Relaxed point defects in PbSbO2I (Cmcm)

Each is one defect in a periodic cell, named by the atoms that it adds and removes. Nearby atoms may have rearranged, and its site needn't be the most stable one. Unless it was free, the lattice is the bulk crystal's, which may come from another functional.

Pb in place of one I atom (I11O24Pb13Sb12, charge -3), loosely relaxed in r2SCAN:
60
Lattice="0 0 -11.131 8.7035 -6.8801 -5.5655 -8.7035 -6.8801 -5.5655" pbc="T T T"
Pb 0.002 -12.451 -20.877
I -0.004 -10.419 -18.122
O 4.511 -6.951 -16.742
O -4.484 -6.876 -16.66
O 7.065 -6.872 -16.676
Pb -0.009 -12.408 -15.316
I -2.9 -10.162 -15.315
I 2.903 -10.179 -15.326
Sb -5.803 -7.881 -15.312
Sb 5.824 -7.883 -15.316
Sb 0.008 -7.821 -15.32
Pb -2.916 -5.552 -15.308
Pb 2.918 -5.548 -15.32
O 4.492 -6.887 -13.966
O -7.045 -6.882 -13.947
O -4.49 -6.932 -13.893
O -1.271 -6.861 -13.938
O 1.295 -6.885 -13.914
O 7.049 -6.929 -13.876
I -2.941 -3.494 -12.601
I 2.944 -3.529 -12.605
I -0.011 -10.429 -12.496
Pb 2.919 -8.261 -12.501
Pb -2.936 -8.239 -12.464
Sb -5.781 -5.943 -12.505
Sb 0.009 -5.895 -12.529
Sb 5.764 -5.945 -12.506
Pb 0.019 -1.62 -12.295
O 4.527 -7.016 -11.251
O -4.544 -6.948 -11.171
O -1.272 -6.875 -11.166
O 1.28 -6.858 -11.138
O -7.061 -6.801 -11.126
O 7.014 -6.733 -11.05
I 2.853 -10.266 -9.76
Sb -0.006 -7.808 -9.752
Pb -2.505 -5.093 -9.752
I -2.868 -10.261 -9.737
Sb -5.833 -7.795 -9.746
Sb 5.803 -7.802 -9.747
Pb 2.543 -5.132 -9.749
Pb 0.033 -3.364 -9.737
O -1.281 -6.846 -8.366
O 7.042 -6.823 -8.363
O -7.044 -6.72 -8.444
O 1.272 -6.881 -8.339
O 4.512 -6.928 -8.34
O -4.554 -7.014 -8.244
Pb -0.017 -1.622 -7.21
Pb -2.918 -8.243 -7.006
Pb 2.932 -8.245 -7.029
Sb -5.777 -5.942 -6.99
Sb 0.001 -5.889 -6.98
Sb 5.778 -5.948 -6.995
I -2.951 -3.542 -6.894
I 2.943 -3.49 -6.902
O -7.04 -6.944 -5.618
O -1.275 -6.887 -5.59
O 1.291 -6.855 -5.57
I 0.004 -3.517 -4.191

Pb in place of one I atom (I11O24Pb13Sb12, charge +2, atomic moments summing to 0.5 μB), relaxed in r2SCAN:
60
Lattice="0 0 -11.131 8.7035 -6.8801 -5.5655 -8.7035 -6.8801 -5.5655" pbc="T T T"
Pb -0.054 -12.221 -20.879
I -0.052 -10.399 -18.103
O -1.293 -6.94 -16.734
O 1.272 -6.949 -16.686
Pb -0.032 -12.211 -15.314
I 2.95 -10.269 -15.314
I -2.977 -10.227 -15.314
Sb -0.032 -7.911 -15.318
Sb 5.787 -7.772 -15.314
Sb -5.836 -7.626 -15.311
Pb 2.84 -5.582 -15.31
Pb -2.844 -5.44 -15.319
O 1.274 -6.99 -13.91
O -1.291 -6.904 -13.943
O 4.463 -6.869 -13.941
O -4.517 -6.789 -13.913
O 7.029 -6.788 -13.901
O -7.081 -6.66 -13.934
Pb 2.907 -8.415 -12.575
Pb -2.936 -8.285 -12.571
I -0.045 -10.4 -12.526
Sb 0.009 -6.06 -12.506
Sb 5.735 -5.914 -12.517
Sb -5.783 -5.804 -12.513
I -2.663 -3.506 -12.383
I 2.64 -3.495 -12.257
O -1.284 -7.029 -11.162
O 4.567 -7.045 -11.161
O -7.103 -6.782 -11.16
O 1.279 -7.062 -11.125
O -4.549 -6.844 -11.123
O 7.104 -6.81 -11.132
I -3.101 -10.24 -9.76
Sb -0.035 -8.015 -9.752
Pb -2.936 -5.613 -9.752
I 3.017 -10.224 -9.743
Sb 5.906 -7.907 -9.748
Sb -5.855 -7.772 -9.746
Pb 2.962 -5.863 -9.743
Pb 0.7 -3.343 -9.719
O -1.28 -6.996 -8.379
O 4.567 -7.031 -8.35
O 7.103 -6.832 -8.353
O -7.099 -6.744 -8.367
O 1.281 -7.097 -8.337
O -4.544 -6.87 -8.342
I 2.659 -3.5 -7.214
I -2.669 -3.513 -7.107
Sb 0.01 -6.061 -7.001
Sb 5.739 -5.915 -6.979
Sb -5.774 -5.805 -6.985
Pb 2.91 -8.415 -6.921
Pb -2.934 -8.288 -6.929
Pb -0.019 -1.181 -6.879
O 4.463 -6.884 -5.568
O -4.511 -6.771 -5.556
O 7.031 -6.767 -5.576
O -7.072 -6.693 -5.593
I 0.052 -3.272 -4.183
Pb -0.005 -1.178 -1.484

Pb in place of one I atom (I11O24Pb13Sb12, charge -2, atomic moments summing to 0.5 μB), loosely relaxed in r2SCAN:
60
Lattice="0 0 -11.131 8.7035 -6.8801 -5.5655 -8.7035 -6.8801 -5.5655" pbc="T T T"
Pb -0.002 -12.364 -20.879
I -0.009 -10.411 -18.119
Pb -0.006 -12.421 -15.313
I -2.904 -10.159 -15.318
I 2.904 -10.179 -15.321
Sb -5.83 -7.86 -15.315
Sb 5.852 -7.865 -15.314
Sb 0.008 -7.814 -15.318
Pb -2.923 -5.53 -15.312
Pb 2.93 -5.527 -15.312
O -7.073 -6.862 -13.939
O -4.512 -6.906 -13.893
O 1.289 -6.87 -13.911
O 4.51 -6.871 -13.946
O 7.076 -6.895 -13.887
O -1.273 -6.848 -13.941
I -2.916 -3.503 -12.561
I 2.917 -3.531 -12.558
I -0.011 -10.41 -12.51
Pb 2.928 -8.259 -12.506
Pb -2.936 -8.249 -12.483
Sb -5.787 -5.947 -12.493
Sb 0.004 -5.917 -12.518
Sb 5.774 -5.948 -12.499
O -4.573 -6.971 -11.167
O 4.558 -7.023 -11.228
O -7.113 -6.874 -11.151
O -1.277 -6.904 -11.168
O 1.275 -6.882 -11.137
O 7.082 -6.828 -11.09
I 2.874 -10.254 -9.754
Sb -0.005 -7.846 -9.754
Sb 5.814 -7.848 -9.75
Pb -2.546 -5.15 -9.758
I -2.882 -10.257 -9.745
Sb -5.837 -7.849 -9.746
Pb 2.592 -5.198 -9.742
Pb 0.007 -3.381 -9.749
O -1.279 -6.872 -8.367
O -7.099 -6.813 -8.412
O -4.58 -7.027 -8.267
O 1.272 -6.91 -8.338
O 4.542 -6.948 -8.349
O 7.088 -6.885 -8.343
Pb 0.006 -1.452 -7.102
Pb -2.923 -8.251 -6.998
Pb 2.934 -8.25 -7.013
Sb 5.783 -5.952 -7.006
Sb -5.779 -5.941 -7.001
Sb 0.001 -5.916 -6.989
I -2.928 -3.539 -6.945
I 2.921 -3.51 -6.93
O -7.063 -6.903 -5.61
O -4.5 -6.86 -5.552
O -1.274 -6.877 -5.591
O 4.53 -6.929 -5.611
O 7.091 -6.857 -5.555
O 1.291 -6.845 -5.566
I 0.003 -3.411 -4.187
Pb -0.002 -1.46 -1.245

Pb in place of one I atom (I11O24Pb13Sb12, charge -4, atomic moments summing to 0.4 μB), loosely relaxed in r2SCAN:
60
Lattice="0 0 -11.131 8.7035 -6.8801 -5.5655 -8.7035 -6.8801 -5.5655" pbc="T T T"
Pb 0.008 -12.441 -20.876
I -0.005 -10.428 -18.116
O -7.039 -6.944 -16.739
O -4.473 -6.869 -16.673
O 7.069 -6.879 -16.672
Pb -0.002 -12.418 -15.314
I -2.904 -10.17 -15.312
I 2.91 -10.182 -15.325
Sb -5.829 -7.906 -15.31
Sb 5.846 -7.905 -15.317
Sb 0.003 -7.84 -15.323
Pb -2.903 -5.553 -15.305
Pb 2.916 -5.549 -15.328
O 4.487 -6.89 -13.954
O -7.044 -6.888 -13.944
O -4.484 -6.927 -13.878
O -1.273 -6.881 -13.925
O 1.291 -6.874 -13.932
O 7.052 -6.937 -13.883
I -2.942 -3.492 -12.586
I 2.939 -3.515 -12.613
I -0.013 -10.44 -12.5
Pb 2.898 -8.255 -12.512
Pb -2.93 -8.25 -12.474
Sb -5.764 -5.935 -12.504
Sb 0.004 -5.868 -12.529
Sb 5.753 -5.943 -12.515
Pb 0.02 -1.62 -12.304
O 4.505 -7 -11.249
O -4.518 -6.932 -11.167
O -1.278 -6.86 -11.156
O 1.27 -6.866 -11.156
O -7.042 -6.799 -11.118
O 6.997 -6.742 -11.046
I 2.869 -10.275 -9.759
Sb -0.016 -7.824 -9.753
Pb 2.561 -5.171 -9.762
I -2.873 -10.271 -9.743
Sb -5.801 -7.789 -9.748
Sb 5.769 -7.796 -9.743
Pb -2.512 -5.134 -9.75
Pb 0.012 -3.306 -9.744
O 1.263 -6.869 -8.35
O -1.284 -6.846 -8.354
O 7.026 -6.83 -8.363
O -7.02 -6.727 -8.443
O 4.492 -6.903 -8.344
O -4.529 -6.994 -8.249
Pb -0.019 -1.624 -7.195
Pb -2.911 -8.251 -6.996
Pb 2.909 -8.242 -7.024
Sb -5.754 -5.93 -6.977
Sb 0.002 -5.86 -6.983
Sb 5.772 -5.942 -6.992
I -2.947 -3.527 -6.894
I 2.944 -3.498 -6.907
O 4.512 -6.959 -5.63
O -1.276 -6.874 -5.573
O 1.292 -6.876 -5.584
I 0.013 -3.501 -4.188

Pb in place of one Sb atom (I12O24Pb13Sb11, charge -1), loosely relaxed in r2SCAN:
60
Lattice="0 0 -11.131 8.7035 -6.8801 -5.5655 -8.7035 -6.8801 -5.5655" pbc="T T T"
Pb -0.001 -12.422 -20.869
I -0.003 -10.455 -18.068
O -7.07 -6.908 -16.709
O -1.277 -6.907 -16.669
O 1.276 -6.883 -16.651
O 7.067 -6.873 -16.677
Pb 0 -12.376 -15.307
I -2.892 -10.299 -15.304
I 2.896 -10.298 -15.312
Sb 0.001 -7.864 -15.306
Sb -5.776 -7.842 -15.304
Sb 5.774 -7.841 -15.305
Pb -2.845 -5.498 -15.305
Pb 2.844 -5.497 -15.306
O -1.274 -6.886 -13.96
O -7.069 -6.874 -13.933
O -4.508 -6.88 -13.901
O 1.275 -6.909 -13.94
O 7.069 -6.906 -13.898
O 4.51 -6.841 -13.941
I 0.001 -10.457 -12.521
Pb -2.872 -8.243 -12.54
Pb 2.871 -8.242 -12.534
Sb -5.792 -5.928 -12.512
Sb 0.004 -5.931 -12.507
Sb 5.793 -5.927 -12.513
I -2.898 -3.505 -12.525
I 2.899 -3.509 -12.532
O -1.35 -6.875 -11.26
O 1.36 -6.86 -11.249
O 4.53 -6.919 -11.156
O -7.09 -6.903 -11.148
O -4.527 -6.882 -11.119
O 7.093 -6.87 -11.118
I -2.921 -10.261 -9.735
I 2.925 -10.254 -9.74
Pb -0.001 -8.177 -9.737
Sb -5.802 -7.842 -9.737
Sb 5.802 -7.844 -9.742
Pb -2.779 -5.565 -9.744
Pb 2.775 -5.57 -9.736
I 0.003 -3.36 -9.732
O -7.092 -6.869 -8.363
O 4.526 -6.885 -8.365
O -4.53 -6.917 -8.324
O 7.09 -6.9 -8.332
O -1.364 -6.858 -8.234
O 1.351 -6.876 -8.221
Sb -5.793 -5.929 -6.966
Sb -0.004 -5.94 -6.977
Sb 5.789 -5.932 -6.969
I -2.895 -3.51 -6.956
I 2.892 -3.502 -6.957
Pb -2.87 -8.239 -6.942
Pb 2.868 -8.241 -6.94
Pb 0.001 -1.412 -6.95
O 4.505 -6.881 -5.575
O -4.51 -6.843 -5.539
I 0 -3.33 -4.182
Pb -0.001 -1.411 -1.398

Sb in place of one O atom (I12O23Pb12Sb13, charge +1), loosely relaxed in r2SCAN:
60
Lattice="0 0 -11.131 8.7035 -6.8801 -5.5655 -8.7035 -6.8801 -5.5655" pbc="T T T"
Pb -0.448 -11.954 -20.759
I -0.02 -10.36 -18.051
O 1.316 -6.886 -16.682
Sb -7.303 -7.44 -15.765
Pb -2.733 -5.272 -15.375
Pb 0.017 -12.432 -15.286
I -2.684 -10.723 -15.309
I 2.861 -10.29 -15.293
Sb -4.73 -8.127 -15.293
Sb -0.009 -7.834 -15.302
Sb 5.696 -7.816 -15.329
Pb 2.848 -5.536 -15.321
O 6.96 -6.8 -13.973
O -1.287 -6.863 -13.92
O 1.275 -6.91 -13.917
O 4.403 -6.893 -13.926
O -7.332 -6.575 -13.87
O -4.489 -6.806 -13.77
I -0.001 -10.488 -12.543
Pb 2.85 -8.357 -12.527
Sb -5.859 -5.897 -12.499
Sb -0.004 -5.932 -12.529
Sb 5.689 -5.938 -12.515
I -2.93 -3.472 -12.498
Pb -2.87 -8.202 -12.413
I 2.857 -3.256 -12.345
O -7.076 -6.988 -11.2
O 4.443 -6.956 -11.156
O 7.009 -6.943 -11.208
O -4.52 -6.863 -11.065
O -1.306 -6.898 -11.149
O 1.249 -6.916 -11.143
Sb 5.735 -7.892 -9.791
I 2.863 -10.302 -9.748
I -3.048 -10.208 -9.741
Sb -5.792 -7.857 -9.723
Sb -0.014 -7.838 -9.743
Pb 2.867 -5.518 -9.743
Pb -2.934 -5.448 -9.702
I -0.128 -3.706 -9.733
O 7.022 -6.956 -8.369
O 4.459 -6.949 -8.367
O -7.034 -6.844 -8.374
O -4.47 -6.931 -8.282
O -1.281 -6.87 -8.333
O 1.279 -6.929 -8.347
I 2.884 -3.425 -7.096
Pb 2.863 -8.331 -6.958
Pb -2.783 -8.231 -7.007
Sb -5.736 -5.917 -6.97
Sb 0.044 -5.906 -6.964
Sb 5.693 -5.93 -7.006
I -2.927 -3.512 -6.964
Pb -0.058 -1.316 -7.019
O 4.376 -6.87 -5.557
O 6.923 -6.873 -5.618
O -4.141 -6.769 -5.565
O -1.229 -6.824 -5.554
I 0.035 -3.265 -4.212
Pb -0.362 -1.544 -1.505

Sb in place of one O atom (I12O23Pb12Sb13, charge +3), loosely relaxed in r2SCAN:
60
Lattice="0 0 -11.131 8.7035 -6.8801 -5.5655 -8.7035 -6.8801 -5.5655" pbc="T T T"
Sb 0.12 -13.643 -21.113
I -0.049 -10.293 -17.784
O 7.025 -7.141 -16.78
O -4.992 -6.952 -16.687
O 4.505 -6.992 -16.703
Sb 5.739 -8.083 -15.375
Pb 0.016 -12.569 -15.291
I 2.885 -10.339 -15.287
I -2.957 -10.093 -15.317
Sb 0.009 -7.793 -15.295
Pb -2.883 -5.539 -15.265
Pb 2.905 -5.527 -15.326
Sb -5.696 -8.137 -15.168
O 7.382 -7.264 -14.189
O -7.095 -7.097 -13.925
O -4.527 -7.064 -13.877
O 4.746 -7.04 -13.888
O 1.322 -6.874 -13.866
O -1.25 -6.776 -13.946
I -0.028 -10.381 -12.717
Sb 0.059 -5.81 -12.555
I -2.937 -3.599 -12.608
Pb -2.795 -8.254 -12.492
Pb 2.876 -8.235 -12.52
Sb -5.822 -6.045 -12.511
Sb 5.884 -6.025 -12.513
I 2.939 -3.567 -12.542
O 7.115 -7.07 -11.245
O -1.219 -6.779 -11.177
O -7.081 -7.008 -11.113
O -4.523 -6.914 -11.136
O 4.573 -6.785 -11.125
O 1.362 -6.708 -11.113
I 2.999 -10.186 -9.759
Sb 5.752 -7.916 -9.765
Pb -2.881 -5.395 -9.787
Pb -0.047 -10.707 -9.689
I -3.098 -10.158 -9.717
Sb -5.751 -7.902 -9.749
Sb 0.065 -7.579 -9.737
Pb 2.965 -5.393 -9.732
I -0.027 -3.554 -9.747
O 4.507 -6.951 -8.352
O 7.068 -7.016 -8.41
O -4.487 -6.806 -8.382
O -1.271 -6.764 -8.358
O -7.067 -6.974 -8.26
O 1.313 -6.758 -8.281
Sb -5.743 -5.876 -7.126
Pb -2.8 -8.234 -6.989
Sb 5.794 -6.052 -6.986
Pb 2.842 -8.246 -6.943
Sb -0.006 -5.823 -6.917
I -2.964 -3.645 -6.94
I 2.953 -3.541 -6.887
Pb 0.002 -1.69 -6.886
O -1.29 -6.87 -5.589
O 1.275 -6.788 -5.517
I 0.008 -3.49 -4.152
Pb -0.042 -1.758 -1.511

Sb in place of one O atom (I12O23Pb12Sb13, charge +5), relaxed in r2SCAN:
60
Lattice="0 0 -11.131 8.7035 -6.8801 -5.5655 -8.7035 -6.8801 -5.5655" pbc="T T T"
Pb -0.113 -12.086 -20.554
I 0.025 -10.199 -18.088
O -1.241 -6.941 -16.68
O 1.324 -6.927 -16.681
Pb 0.023 -12.132 -15.529
I 2.951 -10.288 -15.303
I -2.954 -10.041 -15.293
Sb 0.048 -7.88 -15.31
Sb 5.841 -7.711 -15.283
Pb 2.907 -5.471 -15.318
Pb -2.784 -5.546 -15.201
Sb -5.65 -7.915 -15.111
O -7.002 -6.832 -13.993
O -1.225 -6.906 -13.889
O 1.32 -6.887 -13.89
O 4.551 -6.793 -13.937
O -4.426 -7.028 -13.8
O 7.115 -6.77 -13.8
I -0.009 -10.619 -12.504
Pb 2.958 -8.259 -12.531
Sb 0.046 -6.081 -12.51
Sb -5.712 -5.884 -12.512
Sb 5.771 -5.861 -12.469
I -3.019 -3.582 -12.501
I 3.011 -3.536 -12.516
Pb -0.01 -3.007 -12.513
Pb -2.898 -8.395 -12.424
O 4.555 -7.003 -11.182
O -7.082 -6.779 -11.209
O -4.526 -6.861 -11.086
O -1.2 -6.94 -11.138
O 1.348 -6.87 -11.135
O 7.088 -6.748 -11.009
I 2.964 -10.172 -9.752
Sb 5.828 -7.809 -9.76
Pb -2.824 -5.542 -9.814
Sb 0.097 -7.877 -9.708
Sb -5.884 -7.716 -9.716
Pb 2.919 -5.479 -9.693
I -2.884 -10.236 -9.648
I -0.024 -3.455 -9.519
O -7.362 -6.751 -8.535
O 4.673 -6.772 -8.417
O -1.204 -6.945 -8.348
O 1.368 -6.906 -8.341
O -4.59 -6.736 -8.326
O 7.256 -6.762 -8.056
Pb -2.785 -8.277 -6.982
I 2.896 -3.378 -6.964
Pb 0.075 -1.262 -6.958
Pb 2.928 -8.27 -6.926
Sb -8.557 -6.806 -6.894
Sb 0.052 -5.969 -6.946
Sb 5.702 -5.763 -6.901
Sb -5.394 -5.544 -6.941
I -2.997 -3.813 -6.94
O 4.522 -6.857 -5.597
O -4.759 -6.714 -5.432
O 7.053 -6.58 -5.447
I -0.051 -3.481 -4.393

Sb in place of one O atom (I12O23Pb12Sb13, charge -1), loosely relaxed in r2SCAN:
60
Lattice="0 0 -11.131 8.7035 -6.8801 -5.5655 -8.7035 -6.8801 -5.5655" pbc="T T T"
I 0.026 -10.331 -17.947
O 1.305 -6.87 -16.684
O -4.212 -6.862 -16.618
Pb 0.003 -12.34 -15.301
I -2.812 -10.4 -15.276
I 2.923 -9.993 -15.297
Sb 0.02 -7.847 -15.313
Sb 5.799 -7.788 -15.285
Pb 2.912 -5.5 -15.337
Pb -2.874 -5.419 -15.347
Sb -5.437 -7.952 -15.144
O 4.542 -6.818 -13.96
O -1.285 -6.88 -13.94
O 1.273 -6.88 -13.891
O -4.353 -6.664 -13.87
O 7.106 -6.894 -13.825
O -6.814 -7.233 -13.686
Pb -2.878 -8.24 -12.565
Pb -0.383 -2.012 -12.641
I -0.039 -10.31 -12.505
Pb 2.907 -8.278 -12.523
Sb -5.857 -5.932 -12.509
Sb -0.021 -5.946 -12.532
Sb 5.824 -5.931 -12.483
I -3.148 -3.654 -12.45
I 2.891 -3.617 -12.514
O -1.337 -6.916 -11.156
O 4.502 -6.929 -11.183
O -7.247 -6.884 -11.143
O -4.623 -6.86 -11.11
O 1.222 -6.878 -11.116
O 7.048 -6.863 -11.038
I 2.881 -10.223 -9.781
I -3.086 -10.104 -9.777
Pb 2.908 -5.499 -9.754
Pb -0.325 -11.99 -9.742
Sb 5.771 -7.871 -9.741
Sb -0.026 -7.848 -9.73
Sb -5.869 -7.721 -9.734
Pb -2.855 -5.525 -9.677
I -0.011 -3.478 -9.739
O -6.699 -6.213 -8.736
O -1.283 -6.854 -8.372
O 4.473 -6.885 -8.435
O -4.334 -7.003 -8.298
O 1.265 -6.922 -8.338
O 7.021 -7.066 -8.205
Sb -5.458 -5.719 -7.11
Pb 2.88 -8.298 -6.965
Sb 0.023 -5.926 -6.96
Sb 5.733 -5.93 -6.974
I 2.886 -3.67 -6.974
I -2.791 -3.357 -7.007
Pb 0.067 -1.396 -6.996
Pb -2.892 -8.313 -6.866
Sb -7.41 -7.016 -5.69
O 4.435 -6.946 -5.654
O -1.232 -6.901 -5.591
O 6.905 -6.619 -5.402
I 0.089 -3.438 -4.282

Sb in place of one O atom (I12O23Pb12Sb13, charge -3), loosely relaxed in r2SCAN:
60
Lattice="0 0 -11.131 8.7035 -6.8801 -5.5655 -8.7035 -6.8801 -5.5655" pbc="T T T"
Pb -2.879 -8.455 -17.953
I 0.102 -10.409 -17.862
O -1.248 -6.967 -16.733
O 1.301 -6.938 -16.737
O -4.21 -7.033 -16.554
I 3.026 -9.774 -15.268
Sb 0.021 -7.878 -15.321
Sb 5.905 -7.704 -15.274
Pb 2.877 -5.568 -15.335
Pb -2.898 -5.511 -15.32
I -2.864 -10.44 -15.236
Sb -5.532 -7.99 -15.175
Pb 0.11 -12.608 -15.068
O -1.308 -6.915 -13.939
O 1.26 -6.89 -13.902
O -4.378 -6.768 -13.885
O 4.639 -6.788 -13.935
O 7.211 -6.843 -13.758
O -6.851 -7.172 -13.72
I 2.851 -3.638 -12.572
I -0.01 -10.253 -12.528
Pb -2.961 -8.278 -12.525
Pb 2.931 -8.232 -12.494
Sb -5.795 -5.954 -12.481
Sb -0.069 -5.941 -12.541
I -2.964 -3.691 -12.454
Sb 5.881 -5.888 -12.434
O -4.572 -6.951 -11.167
O -7.23 -6.867 -11.155
O 4.471 -6.833 -11.165
O -1.386 -6.93 -11.139
O 1.175 -6.89 -11.125
O 7.002 -6.852 -10.965
I 2.911 -10.248 -9.797
Sb -0.064 -7.883 -9.751
Pb -0.267 -11.882 -9.702
I -3.079 -10.085 -9.74
Sb 5.65 -7.778 -9.676
Pb -3.03 -5.676 -9.737
Pb 2.792 -5.43 -9.741
I -0.024 -3.471 -9.714
Sb -6.103 -7.762 -9.632
O -6.193 -5.857 -8.977
O 1.242 -6.968 -8.376
O -1.32 -6.948 -8.381
O 4.304 -6.772 -8.441
O -4.299 -7.22 -8.164
O 6.792 -6.944 -8.099
Sb -5.258 -5.745 -7.141
Pb 2.887 -8.32 -7
Sb -0.023 -5.992 -6.998
Pb 0.065 -1.406 -7.005
Sb 5.6 -5.817 -6.9
I 2.853 -3.62 -6.936
I -2.799 -3.199 -6.947
Sb -7.405 -6.908 -5.786
O 4.443 -6.998 -5.682
O 6.814 -6.304 -5.266
I 0.055 -3.873 -4.398
Pb -0.104 -1.691 -2.143

Sb in place of one O atom (I12O23Pb12Sb13, charge +2, atomic moments summing to 0.5 μB), loosely relaxed in r2SCAN:
60
Lattice="0 0 -11.131 8.7035 -6.8801 -5.5655 -8.7035 -6.8801 -5.5655" pbc="T T T"
Pb -0.491 -11.932 -20.748
I -0.008 -10.369 -18.036
O 1.294 -6.861 -16.673
Sb -7.366 -7.462 -15.681
Pb -2.792 -5.306 -15.362
Pb 0.002 -12.416 -15.269
I -2.654 -10.707 -15.293
I 2.872 -10.375 -15.269
Sb -4.767 -8.203 -15.324
Sb -0.016 -7.811 -15.3
Sb 5.681 -7.818 -15.315
Pb 2.853 -5.511 -15.312
O 6.946 -6.813 -13.959
O 1.27 -6.892 -13.902
O 4.387 -6.878 -13.917
O -1.288 -6.829 -13.926
O -4.505 -6.87 -13.81
O -7.379 -6.682 -13.824
I 0.007 -10.49 -12.528
Pb 2.843 -8.328 -12.519
Sb -5.846 -5.947 -12.509
Sb 0.005 -5.914 -12.528
Sb 5.681 -5.928 -12.515
I -2.937 -3.466 -12.524
Pb -2.826 -8.229 -12.444
I 2.882 -3.286 -12.383
O -7.056 -7.011 -11.175
O -1.284 -6.896 -11.154
O 6.991 -6.924 -11.182
O -4.495 -6.863 -11.102
O 1.265 -6.882 -11.127
O 4.43 -6.941 -11.148
Sb -5.761 -7.875 -9.761
Sb 5.718 -7.887 -9.782
Pb -2.902 -5.444 -9.772
I 2.853 -10.314 -9.736
I -3.05 -10.189 -9.744
Sb 0.014 -7.832 -9.741
Pb 2.896 -5.516 -9.736
I -0.059 -3.455 -9.717
O 7.016 -6.961 -8.361
O -6.975 -6.876 -8.357
O -4.406 -6.853 -8.368
O 4.452 -6.942 -8.36
O -1.256 -6.847 -8.355
O 1.296 -6.912 -8.337
Sb -5.658 -5.903 -7.086
I 2.897 -3.404 -7.074
Pb 2.859 -8.316 -6.961
Pb -2.74 -8.235 -7.023
Sb 0.044 -5.894 -6.96
Sb 5.693 -5.933 -6.983
I -2.952 -3.57 -6.968
Pb -0.113 -1.351 -6.907
O 4.371 -6.861 -5.55
O 6.92 -6.887 -5.601
O -4.276 -6.824 -5.629
O -1.255 -6.823 -5.569
I 0.012 -3.298 -4.188
Pb -0.368 -1.541 -1.541

Sb in place of one O atom (I12O23Pb12Sb13, charge +4, atomic moments summing to 0.6 μB), loosely relaxed in r2SCAN:
60
Lattice="0 0 -11.131 8.7035 -6.8801 -5.5655 -8.7035 -6.8801 -5.5655" pbc="T T T"
Pb -0.07 -12.018 -20.615
I 0.003 -10.255 -18.041
O -1.27 -6.931 -16.704
O 1.299 -6.926 -16.688
Pb 0.015 -12.134 -15.372
I 2.959 -10.248 -15.346
I -2.959 -10.07 -15.312
Sb 0.013 -7.909 -15.329
Sb 5.829 -7.71 -15.274
Pb -2.828 -5.538 -15.274
Pb 2.886 -5.496 -15.315
Sb -5.717 -7.897 -15.122
O -7.051 -6.816 -13.972
O 4.541 -6.785 -13.954
O 1.31 -6.975 -13.908
O -1.259 -6.929 -13.928
O -4.467 -7.001 -13.84
O 7.104 -6.771 -13.802
I -3.049 -3.62 -12.55
Pb -0.018 -3.055 -12.558
I -0.006 -10.321 -12.496
Pb -2.87 -8.404 -12.473
Pb 2.948 -8.349 -12.529
Sb 0.045 -6.16 -12.515
Sb -5.73 -5.889 -12.492
Sb 5.766 -5.857 -12.484
I 3.024 -3.576 -12.51
O 4.569 -7.029 -11.199
O -1.21 -7.008 -11.13
O -4.511 -6.86 -11.097
O 1.355 -6.943 -11.115
O -7.073 -6.787 -11.125
O 7.102 -6.704 -10.982
Sb 5.835 -7.804 -9.793
Pb -2.785 -5.513 -9.785
I -2.896 -10.224 -9.659
I 2.968 -10.148 -9.719
Sb 0.09 -7.921 -9.702
Sb -5.808 -7.732 -9.722
Pb 2.893 -5.501 -9.705
I 0.016 -3.449 -9.523
O -1.219 -6.943 -8.356
O -4.495 -6.723 -8.361
O 4.755 -6.733 -8.432
O 1.355 -6.908 -8.338
O -7.089 -6.679 -8.287
O 7.392 -6.64 -8.021
Sb -5.583 -5.602 -7.088
Pb -2.808 -8.259 -7.006
Sb 0.034 -5.96 -6.955
I -2.957 -3.687 -6.958
I 2.905 -3.427 -6.956
Pb 2.924 -8.25 -6.913
Sb 5.753 -5.726 -6.912
Pb 0.041 -1.238 -6.946
Sb -8.56 -6.964 -6.692
O 4.548 -6.828 -5.609
O -4.972 -6.738 -5.507
O 7.067 -6.582 -5.432
I -0.034 -3.501 -4.427

Sb in place of one O atom (I12O23Pb12Sb13, charge -2, atomic moments summing to 0.5 μB), loosely relaxed in r2SCAN:
60
Lattice="0 0 -11.131 8.7035 -6.8801 -5.5655 -8.7035 -6.8801 -5.5655" pbc="T T T"
I 0.08 -10.427 -17.843
O -1.234 -6.952 -16.741
O 1.314 -6.928 -16.728
O -4.227 -6.976 -16.568
I 3.028 -9.849 -15.287
Sb 0.03 -7.871 -15.325
Sb 5.884 -7.726 -15.28
Pb 2.888 -5.551 -15.335
Pb -2.885 -5.488 -15.316
Pb 0.025 -12.509 -15.156
I -2.843 -10.418 -15.246
Sb -5.519 -7.98 -15.162
O 4.613 -6.805 -13.95
O -1.292 -6.912 -13.94
O 1.275 -6.89 -13.905
O 7.184 -6.865 -13.764
O -4.381 -6.753 -13.847
O -6.873 -7.159 -13.721
Pb -2.91 -8.278 -12.553
I 2.869 -3.633 -12.563
I -0.017 -10.283 -12.526
Pb 2.92 -8.258 -12.512
Sb -5.836 -5.952 -12.486
Sb -0.04 -5.944 -12.543
Sb 5.856 -5.912 -12.45
I -2.994 -3.66 -12.469
O 4.464 -6.87 -11.179
O -7.235 -6.901 -11.134
O -4.615 -6.937 -11.101
O -1.36 -6.922 -11.146
O 1.197 -6.898 -11.128
O 7.003 -6.866 -10.978
I 2.9 -10.245 -9.788
I -3.083 -10.076 -9.751
Sb -0.043 -7.881 -9.752
Pb 2.811 -5.451 -9.75
Pb -0.283 -11.913 -9.714
Sb 5.656 -7.808 -9.694
Sb -5.916 -7.694 -9.678
Pb -2.866 -5.571 -9.7
I -0.021 -3.491 -9.746
O -6.398 -5.933 -8.888
O 4.329 -6.801 -8.454
O 1.254 -6.973 -8.37
O -1.3 -6.915 -8.388
O -4.288 -7.083 -8.22
O 6.827 -6.981 -8.109
Sb -5.368 -5.731 -7.098
Pb 2.893 -8.331 -6.991
Sb 0.011 -5.973 -6.99
I -2.772 -3.297 -6.977
Pb 0.069 -1.414 -6.996
Sb 5.613 -5.837 -6.919
I 2.865 -3.611 -6.939
Pb -2.884 -8.393 -6.839
Sb -7.451 -6.932 -5.757
O 4.437 -6.999 -5.69
O 6.81 -6.339 -5.281
I 0.072 -3.823 -4.398
Pb -0.195 -1.777 -1.961
